Relaxed crystal structures

K2MgO2 (Ibam), relaxed in HSE06:
{"group": "Ibam", "cell": {"a": 6, "b": 10.428, "c": 5.433}, "sites": [["K", "8j", 0.128, 0.3455, 0], ["Mg", "4a", 0, 0, 0.25], ["O", "8j", 0.1796, 0.0944, 0]]}

Cs2MgO2 (Ibam), relaxed in HSE06:
{"group": "Ibam", "cell": {"a": 7.826, "b": 11.013, "c": 5.448}, "sites": [["Cs", "8j", 0.1717, 0.3515, 0], ["Mg", "4a", 0, 0, 0.25], ["O", "8j", 0.139, 0.0892, 0]]}

Rb2MgO2 (Ibam), relaxed in HSE06:
{"group": "Ibam", "cell": {"a": 6.364, "b": 10.953, "c": 5.495}, "sites": [["Rb", "8j", 0.1428, 0.3454, 0], ["Mg", "4a", 0, 0, 0.25], ["O", "8j", 0.1677, 0.0909, 0]]}

Rb6Mg2O5 (P42/mnm), relaxed in HSE06:
{"group": "P4_2/mnm", "cell": {"a": 6.929, "c": 12.574}, "sites": [["Rb", "4d", 0, 0.5, 0.25], ["Rb", "4e", 0, 0, 0.2247], ["Rb", "4g", 0.334, 0.666, 0], ["Mg", "4f", 0.194, 0.194, 0], ["O", "2a", 0, 0, 0], ["O", "8j", 0.2916, 0.2916, 0.13]]}

Cs2Mg3O4 (Ibam), relaxed in HSE06:
{"group": "Ibam", "cell": {"a": 5.277, "b": 9.72, "c": 12.39}, "sites": [["Cs", "8j", 0.2496, 0.3777, 0], ["Mg", "4a", 0, 0, 0.25], ["Mg", "8g", 0, 0.2836, 0.25], ["O", "16k", 0.2076, 0.1394, 0.172]]}

Rb2MgO2 (I-42d), relaxed in HSE06:
{"group": "I-42d", "cell": {"a": 6.19, "c": 9.582}, "sites": [["Rb", "8d", 0.6178, 0.25, 0.125], ["Mg", "4a", 0, 0, 0], ["O", "8d", 0.0874, 0.25, 0.125]]}

Rb2MgO2 (P42/mbc), relaxed in HSE06:
{"group": "P4_2/mbc", "cell": {"a": 9.85, "c": 5.525}, "sites": [["Rb", "8h", 0.1878, 0.195, 0], ["Mg", "4b", 0, 0, 0.25], ["O", "8h", 0.106, 0.8983, 0]]}
